Relaxed structures from a DFT study of an O vacancy near the interface of orthorhombic Hf0.5Zr0.5O2(100) on amorphous SiO2

They can include metastable forms and reference structures, such as a clean host or a free molecule. Learned potentials proposed many of the starting structures, and made any amorphous part.

A reaction's end (HHf25O173Si37Zr25, charge +1), relaxed in r2SCAN:
261
Lattice="11.3069 0 0 0.0483 11.343 0 0 0 25.8547" pbc="T T T"
O 9.675 7.984 -0.001
O 11.176 10.27 0.034
O 6.722 1.06 0.157
O 2.865 6.003 0.15
O 4.936 7.645 0.215
O 7.254 8.833 0.25
O 9.295 1.873 0.283
O 0.331 6.771 0.311
O 4.861 4.1 0.407
O 2.436 10.913 0.372
Zr 2.418 1.835 0.945
Zr 9.105 4.112 0.936
Hf 1.083 4.963 0.929
Hf 3.544 9.285 1.038
Zr 11.284 8.599 1.18
Zr 4.634 5.834 1.28
Zr 6.823 10.685 1.267
Hf 10.457 0.603 1.433
Hf 5.905 2.766 1.357
Hf 8.222 7.39 1.389
O 8.789 10.73 1.743
O 4.246 1.58 1.78
O 10.911 3.677 1.822
O 6.587 6.183 1.849
O 1.852 8.437 1.876
O 7.685 3.31 2.429
O 2.023 3.404 2.441
O 5.311 10.081 2.405
O 0.929 1.081 2.467
O 8.891 5.599 2.576
O 4.157 7.91 2.646
O 9.904 7.918 2.552
O 6.484 1.012 2.747
O 3.208 5.579 2.662
O 11.03 10.226 2.689
O 0.698 6.116 2.933
O 5.285 4.009 3.012
O 7.476 8.665 2.964
O 3.001 10.717 3.043
O 9.781 1.608 3.115
Zr 4.59 0.502 3.615
Zr 0.257 2.844 3.61
Zr 7.053 5.104 3.638
Zr 2.416 7.322 3.605
Zr 9.26 9.688 3.714
Hf 7.945 1.805 4.017
Hf 3.423 4.069 4.012
Hf 10.301 6.291 4.002
Hf 5.64 8.585 3.951
Hf 1.246 10.878 3.983
O 3.479 1.975 4.464
O 10.324 4.227 4.515
O 5.813 6.524 4.463
O 1.232 8.784 4.499
O 8.087 11.091 4.54
O 9.566 8.08 5.05
O 5.056 10.331 5.037
O 0.499 1.277 5.052
O 7.293 3.546 5.063
O 2.746 5.805 5.125
O 1.669 3.549 5.234
O 8.46 5.819 5.21
O 6.17 1.289 5.338
O 3.932 8.076 5.253
O 10.696 10.376 5.284
O 4.678 4.241 5.72
O 0.17 6.504 5.723
O 6.955 8.806 5.674
O 2.455 11.072 5.734
O 9.158 2 5.777
Zr 2.296 1.796 6.283
Zr 9.104 4.076 6.289
Zr 4.572 6.336 6.269
Zr 0.069 8.619 6.265
Zr 6.847 10.884 6.284
Hf 10.361 0.621 6.624
Hf 8.117 7.412 6.571
Hf 3.641 9.667 6.601
Hf 5.866 2.876 6.657
Hf 1.363 5.126 6.652
O 6.427 6.212 7.103
O 1.926 8.536 7.127
O 4.136 1.726 7.188
O 10.944 3.954 7.18
O 8.664 10.836 7.216
O 0.82 1.126 7.64
O 9.878 7.946 7.639
O 7.624 3.429 7.725
O 3.146 5.649 7.704
O 5.391 10.231 7.671
O 8.78 5.678 7.837
O 11.034 10.202 7.839
O 1.994 3.385 7.942
O 4.281 7.974 7.859
O 6.534 1.152 7.987
O 0.753 6.258 8.348
O 7.503 8.543 8.318
O 5.238 3.942 8.431
O 3.049 10.807 8.385
O 9.757 1.715 8.468
Zr 4.733 0.647 8.932
Zr 6.942 5.215 8.907
Zr 2.504 7.433 8.875
Zr 9.203 9.717 8.886
Zr 0.175 2.884 8.96
Hf 1.206 10.836 9.15
Hf 10.209 6.403 9.168
Hf 3.421 4.05 9.341
Hf 5.698 8.704 9.269
Hf 7.935 1.931 9.372
O 1.201 8.785 9.647
O 5.702 6.623 9.68
O 10.287 4.338 9.828
O 3.516 1.962 9.98
O 0.546 1.196 10.188
O 9.619 8.132 10.225
O 2.729 5.829 10.268
O 5.126 10.463 10.287
O 7.297 3.701 10.438
O 8.405 5.977 10.402
O 10.631 10.381 10.361
O 3.887 8.212 10.541
O 6.188 1.445 10.612
O 1.596 3.543 10.63
O 7.098 9.032 10.892
O 11.322 6.543 11.014
O 4.661 4.304 11.06
O 2.238 10.851 11.14
O 9.135 2.186 11.189
Zr 0.141 8.653 11.429
Zr 2.197 1.573 11.53
Zr 9.039 4.294 11.515
Zr 4.46 6.418 11.451
Zr 6.658 10.991 11.607
Hf 10.128 0.475 11.653
Hf 8.252 7.577 11.813
Hf 1.254 5.28 11.868
Hf 5.909 3.072 12.131
O 6.401 6.448 12.144
O 1.827 8.234 12.294
Hf 3.352 9.514 12.317
O 10.877 4.009 12.52
O 0.319 1.513 12.671
O 8.476 11.173 12.7
O 3.027 5.837 12.854
O 9.906 8.192 12.882
O 3.495 1.033 12.968
O 8.785 5.843 12.994
O 10.965 10.355 12.958
O 6.104 1.27 13.133
O 5.157 10.405 13.113
O 4.621 7.795 13.174
O 1.919 3.327 13.281
O 7.439 3.856 13.25
Si 0.308 2.923 13.447
O 7.297 8.382 13.486
O 4.56 3.45 13.602
Si 6.122 7.319 13.558
H 8.437 10.939 13.643
Si 4.801 0.526 13.8
O 0.815 5.875 13.79
Si 10.383 9.263 14.024
Si 7.816 5.206 14.158
O 2.696 9.891 14.171
Si 2.293 6.148 14.345
Si 3.185 3.539 14.409
O 6.51 6.112 14.611
O 0.332 8.708 14.833
O 11.048 2.735 14.894
O 9.22 9.647 15.097
O 2.908 4.914 15.201
O 2.569 7.47 15.206
Si 1.9 8.95 15.2
O 4.772 0.69 15.421
O 2.865 2.362 15.477
O 8.697 5.012 15.49
O 0.374 0.317 15.966
Si 11.078 1.792 16.209
Si 4.1 1.846 16.385
O 9.511 7.388 16.416
O 5.053 3.168 16.539
O 9.52 1.59 16.594
Si 9.21 8.976 16.616
Si 9.417 5.799 16.726
O 1.797 9.578 16.705
O 10.815 5.042 17.045
Si 0.557 10.524 17.146
O 0.56 2.654 17.321
O 7.498 3.087 17.308
O 7.781 9.182 17.397
O 10.453 9.713 17.364
Si 6.04 3.592 17.754
O 3.669 1.406 17.885
Si 8.703 2.188 17.855
Si 11.094 3.839 18.117
O 6.099 5.169 18.142
O 8.64 5.601 18.109
O 0.804 0.016 18.499
O 8.087 0.954 18.677
O 9.739 3.122 18.692
Si 7.071 8.938 18.877
O 5.566 2.751 19.048
Si 7.335 5.829 19.001
O 5.46 9.083 19.171
O 0.681 4.35 19.33
O 7.309 7.403 19.271
Si 4.254 1.856 19.354
O 1.305 6.917 19.687
O 7.801 9.967 19.884
Si 8.448 0.073 19.979
O 0.562 9.382 20.05
Si 0.317 10.96 19.975
O 4.711 0.538 20.142
O 10.07 11.257 20.103
O 3.294 2.668 20.394
O 7.472 5.083 20.42
Si 1.175 5.452 20.37
O 3.091 8.76 20.427
Si 1.558 8.253 20.573
Si 4.701 8.81 20.606
O 2.634 5.107 20.937
O 1.002 0.442 21.134
O 5.086 4.366 21.199
O 7.963 0.882 21.263
O 5.2 7.449 21.336
Si 3.575 3.913 21.432
O 0.177 5.541 21.647
Si 4.696 0.167 21.724
Si 6.588 4.624 21.691
O 5.099 9.945 21.699
O 1.067 7.958 22.096
O 7.234 3.265 22.257
O 3.266 0.399 22.38
Si 7.233 1.67 22.43
Si 1.696 0.648 22.561
O 5.736 1.08 22.558
O 6.5 5.772 22.834
Si 0.447 6.633 22.819
Si 5.465 7.021 22.88
O 3.389 3.672 23.032
O 1.404 2.13 23.148
O 4.084 6.68 23.639
O 10.395 6.776 23.676
O 6.17 8.219 23.739
O 1.218 10.921 23.672
O 8.087 1.397 23.783
O 1.605 6.205 23.849
Si 2.516 2.848 24.125
Si 2.82 6.937 24.65
O 3.312 1.729 24.966
O 2.65 8.467 25.154
Si 5.876 8.673 25.242
Si 7.918 1.897 25.282
Si 10.183 6.439 25.261
Si 1.129 11.099 25.258
O 1.87 3.58 25.48
O 10.677 4.788 25.513
O 7.426 3.4 25.643
O 5.201 10.098 25.628
O 0.585 1.224 25.788
O 8.634 5.893 25.81

A reaction's end (HHf25O173Si37Zr25, charge +1), relaxed in HSE06:
261
Lattice="11.3069 0 0 0.0483 11.343 0 0 0 25.8547" pbc="T T T"
O 9.687 7.971 0.018
O 11.197 10.249 0.056
O 6.744 1.052 0.185
O 2.88 5.993 0.155
O 4.957 7.639 0.229
O 9.31 1.875 0.287
O 0.343 6.768 0.321
O 7.268 8.837 0.259
O 4.896 4.117 0.421
O 2.448 10.911 0.379
Zr 9.117 4.109 0.949
Hf 1.093 4.96 0.945
Zr 2.416 1.821 0.955
Hf 3.555 9.275 1.038
Zr 11.291 8.582 1.196
Zr 4.646 5.834 1.287
Zr 6.831 10.675 1.284
Hf 10.46 0.592 1.439
Hf 5.916 2.767 1.371
Hf 8.226 7.383 1.398
O 4.241 1.603 1.799
O 8.789 10.737 1.762
O 10.911 3.701 1.851
O 6.587 6.19 1.875
O 1.857 8.448 1.89
O 7.69 3.315 2.441
O 5.317 10.086 2.415
O 0.926 1.082 2.471
O 2.018 3.393 2.455
O 8.888 5.598 2.587
O 9.904 7.919 2.559
O 3.213 5.575 2.658
O 4.156 7.908 2.65
O 11.03 10.218 2.693
O 6.478 1.013 2.758
O 0.711 6.141 2.938
O 5.297 4.022 3.02
O 7.485 8.683 2.959
O 3.011 10.743 3.05
O 9.793 1.618 3.115
Zr 4.589 0.5 3.614
Zr 0.259 2.836 3.614
Zr 7.054 5.103 3.645
Zr 2.425 7.315 3.6
Zr 9.264 9.685 3.715
Hf 7.951 1.803 4.023
Hf 3.429 4.065 4.014
Hf 10.306 6.289 4.005
Hf 5.645 8.585 3.953
Hf 1.251 10.878 3.983
O 3.512 1.979 4.487
O 10.353 4.235 4.533
O 5.836 6.53 4.478
O 1.262 8.787 4.505
O 8.111 11.095 4.545
O 0.515 1.276 5.048
O 9.579 8.08 5.048
O 5.07 10.338 5.039
O 7.306 3.551 5.071
O 2.76 5.807 5.119
O 1.687 3.539 5.241
O 8.476 5.811 5.208
O 3.952 8.075 5.257
O 10.715 10.368 5.269
O 6.203 1.284 5.356
O 4.688 4.255 5.719
O 0.188 6.52 5.717
O 6.972 8.819 5.658
O 2.469 11.082 5.732
O 9.181 2.019 5.766
Zr 0.097 8.616 6.241
Zr 2.314 1.79 6.286
Zr 9.12 4.076 6.281
Zr 4.573 6.338 6.269
Zr 6.859 10.875 6.277
Hf 10.372 0.623 6.609
Hf 8.114 7.407 6.557
Hf 3.653 9.671 6.604
Hf 5.857 2.877 6.659
Hf 1.372 5.125 6.651
O 6.427 6.226 7.102
O 1.933 8.552 7.131
O 4.139 1.745 7.207
O 10.946 3.976 7.189
O 8.68 10.835 7.196
O 0.824 1.134 7.627
O 9.89 7.961 7.628
O 7.637 3.433 7.731
O 3.149 5.661 7.692
O 5.407 10.239 7.666
O 8.779 5.69 7.826
O 11.059 10.197 7.804
O 1.992 3.39 7.945
O 4.277 7.981 7.858
O 6.528 1.16 7.998
O 0.767 6.278 8.335
O 7.521 8.56 8.285
O 9.767 1.73 8.44
O 5.259 3.966 8.423
O 3.066 10.826 8.381
Zr 9.26 9.655 8.804
Zr 6.943 5.237 8.9
Zr 2.504 7.44 8.871
Zr 4.749 0.632 8.959
Zr 0.181 2.879 8.952
Hf 1.22 10.838 9.145
Hf 10.226 6.389 9.166
Hf 7.926 1.987 9.319
Hf 3.435 4.044 9.341
Hf 5.706 8.717 9.269
O 1.204 8.798 9.647
O 5.721 6.634 9.672
O 10.32 4.352 9.824
H 8.232 11.308 9.758
O 3.569 1.969 10.007
O 0.594 1.211 10.164
O 2.745 5.829 10.248
O 9.631 8.13 10.201
O 10.611 10.409 10.319
O 5.151 10.467 10.278
O 7.311 3.715 10.412
O 8.424 5.969 10.389
O 3.89 8.204 10.525
O 6.278 1.411 10.646
O 1.621 3.54 10.623
O 7.107 9.034 10.846
O 4.685 4.316 11.048
O 11.332 6.56 11.003
O 9.183 2.198 11.097
O 2.25 10.868 11.129
Zr 4.465 6.417 11.432
Zr 0.117 8.672 11.422
Zr 2.205 1.579 11.524
Zr 9.05 4.287 11.493
Hf 10.149 0.487 11.673
Zr 6.664 10.939 11.745
Hf 8.246 7.587 11.789
Hf 1.254 5.28 11.853
Hf 5.921 3.054 12.12
O 6.399 6.454 12.123
O 1.801 8.255 12.27
Hf 3.33 9.508 12.314
O 8.486 11.161 12.331
O 10.878 3.999 12.508
O 0.349 1.521 12.676
O 3.019 5.86 12.824
O 9.885 8.217 12.854
O 10.967 10.354 12.941
O 3.473 1.042 12.977
O 8.789 5.844 12.964
O 4.619 7.795 13.146
O 5.134 10.424 13.13
O 6.078 1.279 13.166
O 7.451 3.864 13.216
O 1.923 3.347 13.276
Si 0.32 2.931 13.449
O 7.27 8.406 13.435
Si 6.119 7.324 13.529
O 4.56 3.453 13.578
Si 4.77 0.546 13.822
O 0.819 5.863 13.77
Si 10.331 9.293 14.011
Si 7.824 5.216 14.131
O 2.677 9.891 14.158
Si 2.291 6.161 14.32
Si 3.196 3.558 14.395
O 6.521 6.126 14.58
O 0.297 8.73 14.803
O 11.049 2.734 14.888
O 9.19 9.612 15.109
O 2.935 4.942 15.172
O 2.536 7.484 15.182
Si 1.859 8.96 15.179
O 4.731 0.695 15.439
O 2.863 2.399 15.475
O 8.688 5.025 15.471
O 0.343 0.327 15.983
Si 11.054 1.802 16.211
Si 4.078 1.863 16.395
O 9.508 7.377 16.444
O 9.497 1.623 16.592
O 5.045 3.169 16.551
Si 9.199 8.964 16.619
Si 9.396 5.793 16.728
O 1.766 9.583 16.685
O 10.787 5.033 17.058
Si 0.531 10.524 17.148
O 0.537 2.659 17.325
O 7.477 3.081 17.343
O 7.776 9.162 17.415
O 10.437 9.71 17.37
Si 6.02 3.591 17.773
O 3.637 1.427 17.891
Si 8.692 2.188 17.87
Si 11.073 3.836 18.129
O 8.602 5.586 18.099
O 6.071 5.167 18.162
O 0.787 0.002 18.507
O 8.106 0.944 18.693
O 9.726 3.119 18.708
Si 7.07 8.927 18.889
Si 7.316 5.822 19.01
O 5.535 2.752 19.06
O 5.459 9.068 19.182
O 0.66 4.345 19.34
O 7.304 7.394 19.29
Si 4.225 1.858 19.36
O 1.291 6.9 19.694
O 7.79 9.964 19.895
Si 8.452 0.06 19.994
Si 0.314 10.941 19.985
O 4.675 0.536 20.141
O 0.57 9.368 20.051
O 10.07 11.226 20.132
O 3.277 2.666 20.41
O 7.451 5.07 20.424
Si 1.164 5.44 20.379
O 3.089 8.724 20.426
Si 1.555 8.234 20.574
Si 4.694 8.799 20.61
O 2.626 5.097 20.938
O 1 0.416 21.149
O 5.072 4.353 21.241
O 7.977 0.878 21.276
Si 3.558 3.906 21.448
O 5.203 7.452 21.355
Si 4.681 0.165 21.721
Si 6.581 4.615 21.704
O 0.18 5.53 21.666
O 5.072 9.943 21.697
O 1.058 7.949 22.095
O 7.229 3.257 22.265
O 3.262 0.409 22.396
Si 7.233 1.663 22.434
O 5.738 1.067 22.541
Si 1.69 0.631 22.575
O 6.508 5.771 22.838
Si 0.45 6.629 22.829
Si 5.476 7.021 22.892
O 3.347 3.662 23.042
O 1.383 2.104 23.174
O 4.102 6.676 23.657
O 10.404 6.763 23.694
O 1.226 10.901 23.688
O 8.073 1.394 23.797
O 6.181 8.216 23.752
O 1.617 6.22 23.855
Si 2.494 2.832 24.141
Si 2.836 6.931 24.66
O 3.301 1.728 24.985
O 2.675 8.457 25.17
Si 7.928 1.892 25.296
Si 10.194 6.432 25.278
Si 5.891 8.669 25.254
Si 1.139 11.084 25.271
O 1.861 3.561 25.504
O 10.684 4.786 25.539
O 5.219 10.09 25.65
O 7.441 3.391 25.667
O 0.591 1.204 25.803
O 8.648 5.884 25.832

A reaction's end (HHf25O173Si37Zr25, charge +1), relaxed in HSE06:
261
Lattice="11.3069 0 0 0.0483 11.343 0 0 0 25.8547" pbc="T T T"
O 9.686 7.971 0.019
O 11.199 10.245 0.061
O 6.742 1.054 0.18
O 2.88 5.993 0.15
O 4.955 7.639 0.231
O 9.308 1.875 0.287
O 0.344 6.77 0.319
O 7.266 8.838 0.261
O 4.895 4.121 0.416
O 2.449 10.912 0.382
Hf 1.093 4.961 0.946
Zr 2.412 1.821 0.955
Zr 9.114 4.111 0.95
Hf 3.555 9.276 1.043
Zr 11.288 8.579 1.203
Zr 4.641 5.833 1.29
Zr 6.826 10.679 1.283
Hf 10.456 0.59 1.44
Hf 5.912 2.769 1.367
Hf 8.222 7.385 1.4
O 4.238 1.606 1.797
O 8.783 10.738 1.764
O 10.908 3.703 1.85
O 6.583 6.193 1.875
O 1.855 8.452 1.891
O 7.684 3.317 2.438
O 2.013 3.394 2.45
O 5.312 10.087 2.413
O 0.921 1.081 2.471
O 8.882 5.599 2.589
O 9.897 7.92 2.563
O 3.2 5.578 2.654
O 4.152 7.91 2.656
O 11.021 10.218 2.7
O 6.476 1.012 2.755
O 0.702 6.147 2.939
O 5.289 4.031 3.013
O 7.48 8.684 2.964
O 9.788 1.619 3.114
O 3.006 10.744 3.053
Zr 4.585 0.503 3.615
Zr 0.251 2.837 3.614
Zr 7.051 5.106 3.645
Zr 2.415 7.319 3.606
Zr 9.257 9.685 3.72
Hf 7.947 1.803 4.022
Hf 3.423 4.068 4.011
Hf 10.3 6.289 4.01
Hf 5.642 8.586 3.957
Hf 1.246 10.874 3.988
O 3.503 1.982 4.482
O 10.344 4.234 4.531
O 5.832 6.531 4.479
O 1.252 8.787 4.512
O 8.107 11.097 4.553
O 0.507 1.276 5.05
O 5.063 10.338 5.036
O 7.301 3.55 5.062
O 2.753 5.807 5.118
O 9.572 8.082 5.052
O 1.677 3.542 5.235
O 8.468 5.814 5.216
O 6.192 1.286 5.348
O 3.947 8.072 5.262
O 10.705 10.369 5.285
O 4.687 4.258 5.714
O 0.18 6.521 5.72
O 6.969 8.823 5.669
O 2.463 11.085 5.732
O 9.172 2.016 5.771
Zr 2.299 1.794 6.278
Zr 9.105 4.074 6.288
Zr 4.574 6.332 6.267
Zr 0.073 8.617 6.26
Zr 6.851 10.882 6.283
Hf 10.361 0.621 6.621
Hf 1.361 5.127 6.648
Hf 8.114 7.413 6.572
Hf 3.641 9.668 6.6
Hf 5.864 2.878 6.655
O 6.42 6.232 7.112
O 1.92 8.554 7.135
O 4.13 1.747 7.195
O 10.937 3.975 7.19
O 8.661 10.852 7.226
O 0.819 1.135 7.63
O 9.88 7.954 7.635
O 7.623 3.438 7.717
O 3.141 5.66 7.691
O 5.391 10.239 7.659
O 8.769 5.685 7.834
O 11.033 10.206 7.83
O 1.984 3.393 7.937
O 4.269 7.982 7.864
O 6.522 1.162 7.988
O 0.758 6.272 8.338
O 7.512 8.563 8.312
O 5.244 3.964 8.421
O 3.055 10.824 8.375
O 9.764 1.734 8.457
Zr 4.729 0.648 8.922
Zr 0.174 2.884 8.948
Zr 6.939 5.216 8.899
Zr 2.498 7.433 8.867
Zr 9.217 9.711 8.869
Hf 1.211 10.831 9.144
Hf 10.209 6.398 9.163
Hf 3.422 4.047 9.333
Hf 5.702 8.707 9.262
Hf 7.935 1.93 9.364
O 5.716 6.629 9.68
O 1.21 8.788 9.65
O 10.302 4.341 9.83
O 3.527 1.964 9.981
O 0.553 1.197 10.17
O 9.611 8.132 10.215
O 2.737 5.831 10.252
O 10.641 10.373 10.346
O 5.144 10.473 10.259
O 7.305 3.704 10.422
O 8.412 5.968 10.394
O 3.89 8.208 10.538
O 6.198 1.445 10.606
O 1.605 3.538 10.618
O 7.084 9.035 10.896
O 4.668 4.316 11.045
O 11.328 6.552 10.998
O 2.253 10.865 11.127
O 9.14 2.197 11.172
Zr 4.462 6.419 11.433
Zr 0.123 8.647 11.415
Zr 2.193 1.57 11.514
Zr 9.04 4.289 11.501
Hf 10.118 0.474 11.628
Zr 6.649 10.993 11.596
Hf 8.239 7.572 11.802
Hf 1.251 5.276 11.853
Hf 5.907 3.075 12.116
O 6.393 6.441 12.135
O 1.8 8.252 12.286
Hf 3.336 9.504 12.314
O 10.873 4.007 12.51
O 0.318 1.516 12.643
O 8.46 11.198 12.684
O 3.02 5.848 12.829
O 9.896 8.191 12.867
O 10.934 10.355 12.938
O 3.476 1.046 12.96
O 8.779 5.836 12.975
O 6.087 1.271 13.114
O 5.138 10.419 13.083
O 7.442 3.855 13.231
O 4.619 7.787 13.158
O 1.912 3.328 13.272
Si 0.305 2.918 13.431
Si 6.115 7.308 13.546
O 7.289 8.367 13.478
O 4.553 3.45 13.579
H 8.429 10.992 13.629
Si 4.783 0.535 13.781
O 0.817 5.868 13.769
Si 10.365 9.263 14.009
Si 7.812 5.205 14.141
O 2.692 9.885 14.169
Si 2.29 6.151 14.322
Si 3.184 3.543 14.391
O 6.502 6.101 14.594
O 0.318 8.721 14.816
O 11.041 2.714 14.873
O 9.207 9.637 15.088
O 2.916 4.923 15.174
O 2.548 7.47 15.193
Si 1.884 8.952 15.192
O 4.762 0.694 15.402
O 2.87 2.377 15.47
O 8.687 5.022 15.476
O 0.359 0.324 15.98
Si 11.065 1.798 16.205
Si 4.101 1.847 16.373
O 9.497 7.388 16.42
O 5.06 3.159 16.532
O 9.509 1.606 16.59
Si 9.197 8.974 16.609
Si 9.399 5.801 16.721
O 1.775 9.579 16.696
O 10.796 5.05 17.047
Si 0.539 10.524 17.148
O 0.544 2.671 17.308
O 7.489 3.074 17.328
O 7.772 9.18 17.396
O 10.438 9.713 17.355
Si 6.031 3.586 17.755
O 3.667 1.407 17.872
Si 8.704 2.186 17.864
Si 11.081 3.848 18.114
O 6.084 5.162 18.139
O 8.616 5.598 18.098
O 0.778 0.01 18.506
O 8.119 0.946 18.694
O 9.736 3.126 18.692
Si 7.064 8.935 18.875
O 5.545 2.752 19.046
Si 7.318 5.825 18.995
O 5.456 9.079 19.178
Si 4.239 1.854 19.346
O 0.664 4.353 19.33
O 7.296 7.399 19.26
O 1.304 6.902 19.692
O 7.794 9.962 19.88
Si 8.455 0.059 19.995
O 0.577 9.367 20.034
Si 0.315 10.94 19.986
O 4.688 0.539 20.139
O 10.07 11.219 20.143
O 3.284 2.664 20.388
O 7.447 5.083 20.414
Si 1.168 5.442 20.376
O 3.094 8.731 20.434
Si 1.559 8.237 20.573
Si 4.699 8.806 20.612
O 2.627 5.09 20.934
O 1.002 0.411 21.15
O 5.074 4.347 21.231
O 7.969 0.87 21.275
Si 3.561 3.897 21.438
O 5.211 7.458 21.353
Si 4.685 0.171 21.72
Si 6.582 4.618 21.694
O 0.181 5.536 21.66
O 5.082 9.95 21.697
O 1.05 7.957 22.09
O 7.238 3.261 22.247
O 3.263 0.409 22.389
Si 7.233 1.668 22.431
O 5.736 1.079 22.543
Si 1.692 0.628 22.577
O 6.505 5.77 22.832
Si 0.449 6.634 22.827
Si 5.477 7.022 22.891
O 3.349 3.651 23.031
O 1.382 2.102 23.172
O 4.101 6.68 23.652
O 10.403 6.763 23.693
O 1.23 10.898 23.691
O 8.074 1.402 23.793
O 1.618 6.227 23.848
O 6.182 8.214 23.755
Si 2.494 2.831 24.138
Si 2.836 6.935 24.658
O 3.3 1.727 24.984
O 2.676 8.46 25.169
Si 7.927 1.894 25.295
Si 10.194 6.433 25.279
Si 5.89 8.668 25.256
Si 1.14 11.081 25.275
O 1.86 3.563 25.499
O 10.682 4.788 25.539
O 5.217 10.089 25.648
O 7.441 3.393 25.663
O 0.588 1.202 25.802
O 8.646 5.886 25.832
